Relaxed structures from a DFT study of N2H4 adsorbed on bare Pt(111)

They can include metastable forms and reference structures, such as a clean host or a free molecule. Learned potentials proposed many of the starting structures, and made any amorphous part.

A slab (H4N2Pt64), relaxed in r2SCAN+rVV10 with the first 32 atoms held:
70
Lattice="11.1024 0 0 -5.5512 9.615 0 0 0 24" pbc="T T F"
Pt 0 1.603 5
Pt 2.776 1.603 5
Pt 5.551 1.603 5
Pt 8.327 1.603 5
Pt -1.388 4.006 5
Pt 1.388 4.006 5
Pt 4.163 4.006 5
Pt 6.939 4.006 5
Pt -2.776 6.41 5
Pt 0 6.41 5
Pt 2.776 6.41 5
Pt 5.551 6.41 5
Pt -4.163 8.814 5
Pt -1.388 8.814 5
Pt 1.388 8.814 5
Pt 4.163 8.814 5
Pt 1.388 0.801 7.266
Pt 4.163 0.801 7.266
Pt 6.939 0.801 7.266
Pt 9.715 0.801 7.266
Pt 0 3.205 7.266
Pt 2.776 3.205 7.266
Pt 5.551 3.205 7.266
Pt 8.327 3.205 7.266
Pt -1.388 5.609 7.266
Pt 1.388 5.609 7.266
Pt 4.163 5.609 7.266
Pt 6.939 5.609 7.266
Pt -2.776 8.012 7.266
Pt 0 8.012 7.266
Pt 2.776 8.012 7.266
Pt 5.551 8.012 7.266
Pt 0.003 0.003 9.502
Pt 8.326 0.004 9.502
Pt -1.386 2.405 9.51
Pt 1.389 2.402 9.502
Pt 4.164 2.405 9.511
Pt 6.943 2.403 9.5
Pt -2.772 4.81 9.502
Pt -0.001 4.809 9.502
Pt 2.775 4.808 9.509
Pt 5.553 4.808 9.509
Pt -4.163 7.212 9.512
Pt -1.387 7.224 9.542
Pt 1.389 7.212 9.512
Pt 4.164 7.214 9.509
Pt -2.764 9.61 9.544
Pt -0.013 9.606 9.547
Pt 0 1.606 11.792
Pt 2.766 1.629 11.793
Pt 5.566 1.632 11.782
Pt 8.331 1.606 11.793
Pt -1.385 4.006 11.792
Pt 1.389 4.008 11.791
Pt 4.165 4.014 11.794
Pt 6.944 4.011 11.792
Pt -2.785 6.391 11.79
Pt 0.018 6.389 11.79
Pt 2.782 6.41 11.794
Pt 5.551 6.411 11.793
Pt -4.188 8.817 11.789
Pt 1.42 8.814 11.79
Pt 4.168 8.818 11.793
Pt -1.386 8.815 11.893
N -1.42 8.786 13.974
H -1.239 7.824 14.257
H -2.373 9.01 14.256
H 4.839 0.967 14.383
H 0.406 9.412 14.38
N 5.018 0.017 14.717

A slab (H4N2Pt64), relaxed in r2SCAN+rVV10 with the first 32 atoms held:
70
Lattice="11.1024 0 0 -5.5512 9.615 0 0 0 24" pbc="T T F"
Pt 0 1.603 5
Pt 2.776 1.603 5
Pt 5.551 1.603 5
Pt 8.327 1.603 5
Pt -1.388 4.006 5
Pt 1.388 4.006 5
Pt 4.163 4.006 5
Pt 6.939 4.006 5
Pt -2.776 6.41 5
Pt 0 6.41 5
Pt 2.776 6.41 5
Pt 5.551 6.41 5
Pt -4.163 8.814 5
Pt -1.388 8.814 5
Pt 1.388 8.814 5
Pt 4.163 8.814 5
Pt 1.388 0.801 7.266
Pt 4.163 0.801 7.266
Pt 6.939 0.801 7.266
Pt 9.715 0.801 7.266
Pt 0 3.205 7.266
Pt 2.776 3.205 7.266
Pt 5.551 3.205 7.266
Pt 8.327 3.205 7.266
Pt -1.388 5.609 7.266
Pt 1.388 5.609 7.266
Pt 4.163 5.609 7.266
Pt 6.939 5.609 7.266
Pt -2.776 8.012 7.266
Pt 0 8.012 7.266
Pt 2.776 8.012 7.266
Pt 5.551 8.012 7.266
Pt 2.771 -0.001 9.5
Pt 5.55 0.002 9.511
Pt 11.1 0.001 9.51
Pt -1.387 2.405 9.502
Pt 1.384 2.406 9.502
Pt 4.161 2.404 9.509
Pt 6.939 2.404 9.508
Pt -2.777 4.809 9.511
Pt -0.001 4.82 9.541
Pt 2.774 4.809 9.512
Pt 5.55 4.81 9.509
Pt -4.163 7.215 9.503
Pt -1.375 7.203 9.547
Pt 1.376 7.206 9.544
Pt 4.161 7.214 9.502
Pt 2.775 9.613 9.502
Pt -0.003 1.602 11.792
Pt 2.77 1.607 11.792
Pt 5.549 1.61 11.795
Pt 8.325 1.604 11.791
Pt -1.406 3.986 11.79
Pt 1.397 3.987 11.79
Pt 4.163 4.007 11.793
Pt 6.932 4.006 11.793
Pt -2.809 6.41 11.79
Pt 2.8 6.413 11.789
Pt 5.546 6.413 11.793
Pt -4.168 8.817 11.794
Pt -1.404 8.843 11.782
Pt 1.397 8.84 11.793
Pt 4.162 8.818 11.792
Pt -0.002 6.411 11.893
N 0.031 6.387 13.973
H -0.148 5.426 14.259
H 0.983 6.614 14.256
H -1.797 7.01 14.378
H -0.68 8.182 14.38
N -0.858 7.233 14.715

A slab (H4N2Pt64), relaxed in rev-vdW-DF2 with the first 32 atoms held:
70
Lattice="11.1835 0 0 -5.5917 9.6852 0 0 0 24.1752" pbc="T T F"
Pt 0 1.615 5.037
Pt 2.796 1.615 5.037
Pt 5.591 1.615 5.037
Pt 8.388 1.615 5.037
Pt -1.398 4.035 5.037
Pt 1.398 4.035 5.037
Pt 4.193 4.035 5.037
Pt 6.99 4.035 5.037
Pt -2.796 6.457 5.037
Pt 0 6.457 5.037
Pt 2.796 6.457 5.037
Pt 5.592 6.457 5.037
Pt -4.193 8.878 5.037
Pt -1.398 8.878 5.037
Pt 1.398 8.878 5.037
Pt 4.193 8.878 5.037
Pt 1.398 0.807 7.319
Pt 4.193 0.807 7.319
Pt 6.99 0.807 7.319
Pt 9.786 0.807 7.319
Pt 0 3.228 7.319
Pt 2.796 3.228 7.319
Pt 5.592 3.228 7.319
Pt 8.388 3.228 7.319
Pt -1.398 5.65 7.319
Pt 1.398 5.65 7.319
Pt 4.193 5.65 7.319
Pt 6.99 5.65 7.319
Pt -2.796 8.07 7.319
Pt 0 8.07 7.319
Pt 2.796 8.07 7.319
Pt 5.592 8.07 7.319
Pt 0.003 0.002 9.572
Pt 8.388 0.003 9.57
Pt -1.396 2.422 9.579
Pt 1.398 2.419 9.572
Pt 4.195 2.421 9.58
Pt 6.993 2.418 9.571
Pt -2.792 4.842 9.571
Pt -0.001 4.843 9.572
Pt 2.796 4.842 9.578
Pt 5.594 4.841 9.578
Pt -4.193 7.264 9.581
Pt -1.397 7.275 9.61
Pt 1.399 7.263 9.58
Pt 4.194 7.265 9.579
Pt -2.786 9.679 9.608
Pt -0.014 9.677 9.614
Pt 0 1.616 11.875
Pt 2.786 1.639 11.873
Pt 5.606 1.641 11.871
Pt 8.39 1.615 11.876
Pt -1.396 4.033 11.875
Pt 1.398 4.035 11.875
Pt 4.196 4.04 11.877
Pt 6.994 4.036 11.876
Pt -2.807 6.434 11.872
Pt 0.017 6.435 11.874
Pt 2.802 6.453 11.878
Pt 5.591 6.455 11.877
Pt -4.217 8.878 11.871
Pt 1.429 8.874 11.867
Pt 4.198 8.879 11.876
Pt -1.398 8.878 11.971
N -1.439 8.862 14.075
H -1.61 7.888 14.358
H -2.262 9.411 14.356
H 5.445 0.625 14.492
H 0.504 8.81 14.486
N -0.311 9.347 14.822

A slab (H4N2Pt64), relaxed in vdW-DF2 with the first 32 atoms held:
70
Lattice="11.6431 0 0 -5.8215 10.0832 0 0 0 25.1688" pbc="T T F"
Pt 0 1.681 5.244
Pt 2.911 1.681 5.244
Pt 5.821 1.681 5.244
Pt 8.732 1.681 5.244
Pt -1.456 4.201 5.244
Pt 1.456 4.201 5.244
Pt 4.366 4.201 5.244
Pt 7.277 4.201 5.244
Pt -2.911 6.722 5.244
Pt 0 6.722 5.244
Pt 2.911 6.722 5.244
Pt 5.821 6.722 5.244
Pt -4.366 9.243 5.244
Pt -1.456 9.243 5.244
Pt 1.456 9.243 5.244
Pt 4.366 9.243 5.244
Pt 1.456 0.84 7.62
Pt 4.366 0.84 7.62
Pt 7.277 0.84 7.62
Pt 10.188 0.84 7.62
Pt 0 3.361 7.62
Pt 2.911 3.361 7.62
Pt 5.821 3.361 7.62
Pt 8.732 3.361 7.62
Pt -1.456 5.882 7.62
Pt 1.456 5.882 7.62
Pt 4.366 5.882 7.62
Pt 7.277 5.882 7.62
Pt -2.911 8.402 7.62
Pt 0 8.402 7.62
Pt 2.911 8.402 7.62
Pt 5.821 8.402 7.62
Pt 0.005 0.004 9.96
Pt 8.731 0.005 9.958
Pt -1.453 2.522 9.974
Pt 1.456 2.517 9.961
Pt 4.368 2.52 9.971
Pt 7.281 2.516 9.959
Pt -2.904 5.043 9.96
Pt -0.003 5.043 9.961
Pt 2.911 5.041 9.969
Pt 5.825 5.04 9.969
Pt -4.363 7.564 9.972
Pt -1.454 7.581 10.015
Pt 1.456 7.564 9.971
Pt 4.367 7.565 9.97
Pt -2.894 10.075 10.015
Pt -0.02 10.071 10.024
Pt 0 1.685 12.376
Pt 2.896 1.72 12.368
Pt 5.845 1.726 12.365
Pt 8.738 1.683 12.376
Pt -1.451 4.198 12.376
Pt 1.456 4.201 12.373
Pt 4.37 4.212 12.375
Pt 7.285 4.204 12.374
Pt -2.927 6.687 12.366
Pt 0.028 6.688 12.368
Pt 2.923 6.718 12.376
Pt 5.82 6.72 12.374
Pt -4.404 9.245 12.366
Pt 1.508 9.239 12.363
Pt 4.374 9.248 12.374
Pt -1.452 9.244 12.484
N -1.508 9.214 14.667
H -1.59 8.239 14.956
H -2.368 9.683 14.955
H 5.486 0.687 15.14
H 0.437 9.342 15.139
N -0.418 9.802 15.464

A slab (H4N2Pt64), relaxed in RPBE with the first 32 atoms held:
70
Lattice="11.2922 0 0 -5.6461 9.7794 0 0 0 24.4104" pbc="T T F"
Pt 0 1.63 5.085
Pt 2.824 1.63 5.085
Pt 5.646 1.63 5.085
Pt 8.469 1.63 5.085
Pt -1.412 4.074 5.085
Pt 1.412 4.074 5.085
Pt 4.234 4.074 5.085
Pt 7.058 4.074 5.085
Pt -2.824 6.52 5.085
Pt 0 6.52 5.085
Pt 2.823 6.52 5.085
Pt 5.646 6.52 5.085
Pt -4.234 8.965 5.085
Pt -1.412 8.965 5.085
Pt 1.412 8.965 5.085
Pt 4.234 8.965 5.085
Pt 1.412 0.815 7.39
Pt 4.234 0.815 7.39
Pt 7.058 0.815 7.39
Pt 9.881 0.815 7.39
Pt 0 3.26 7.39
Pt 2.823 3.26 7.39
Pt 5.646 3.26 7.39
Pt 8.469 3.26 7.39
Pt -1.412 5.705 7.39
Pt 1.412 5.705 7.39
Pt 4.234 5.705 7.39
Pt 7.058 5.705 7.39
Pt -2.824 8.149 7.39
Pt 0 8.149 7.39
Pt 2.823 8.149 7.39
Pt 5.646 8.149 7.39
Pt 0.005 0.003 9.66
Pt 8.47 0.004 9.659
Pt -1.41 2.446 9.669
Pt 1.412 2.443 9.66
Pt 4.237 2.445 9.67
Pt 7.06 2.441 9.661
Pt -2.818 4.891 9.66
Pt -0.001 4.891 9.661
Pt 2.824 4.889 9.667
Pt 5.65 4.889 9.667
Pt -4.232 7.335 9.67
Pt 1.414 7.334 9.669
Pt 4.237 7.336 9.668
Pt -1.409 7.353 9.711
Pt -2.809 9.773 9.703
Pt -0.018 9.769 9.714
Pt 0.002 1.633 11.988
Pt 8.477 1.633 11.99
Pt 2.814 1.659 11.981
Pt 5.667 1.66 11.986
Pt -1.406 4.073 11.989
Pt 1.415 4.075 11.987
Pt 4.24 4.082 11.989
Pt 7.065 4.076 11.988
Pt -2.833 6.494 11.982
Pt 0.021 6.495 11.985
Pt 2.833 6.518 11.99
Pt 5.647 6.518 11.989
Pt -4.258 8.965 11.981
Pt 1.45 8.965 11.976
Pt 4.243 8.967 11.987
Pt -1.405 8.967 12.125
N -1.51 8.975 14.263
H 3.606 0.032 14.523
H -2.082 8.168 14.528
H 0.206 8.118 14.796
H 0.251 9.742 14.785
N -0.32 8.947 15.095
